Relaxed structures from a DFT study of gaseous GaCl2(AsH3); name: (arsine)dichlorogallium

They can include metastable forms and fragments. An ion may have rearranged or come apart. Learned potentials proposed many of the starting structures.

The neutral form of GaCl2(AsH3) (1 As, 2 Cl, 1 Ga and 3 H atoms, doublet), relaxed in ωB97X-D3(BJ):
7
pbc="F F F"
Ga -1.746 -0.02 -0.414
Cl -2.147 0.354 1.707
Cl -1.399 1.799 -1.586
As 0.799 -0.474 -0.025
H 1.724 -0.703 -1.185
H 1.241 -1.607 0.855
H 1.528 0.652 0.647

The cation of GaCl2(AsH3) (1 As, 2 Cl, 1 Ga and 3 H atoms, charge +1, singlet), relaxed in ωB97X-D3(BJ):
7
pbc="F F F"
Ga -1.322 0.567 -0.122
Cl -2.462 0.197 1.571
Cl -1.613 1.562 -1.917
As 0.936 -0.409 0.072
H 1.629 -0.625 -1.229
H 0.96 -1.732 0.76
H 1.871 0.44 0.865

The anion of GaCl2(AsH3) (1 As, 2 Cl, 1 Ga and 3 H atoms, charge -1, singlet), relaxed in ωB97X-D3(BJ):
7
pbc="F F F"
Ga -2.4 -0.4 -0.246
Cl -1.944 0.362 1.961
Cl -1.348 1.418 -1.412
As 0.885 -0.636 -0.115
H 1.661 -0.178 -1.336
H 2.134 -1.242 0.535
H 1.012 0.675 0.614
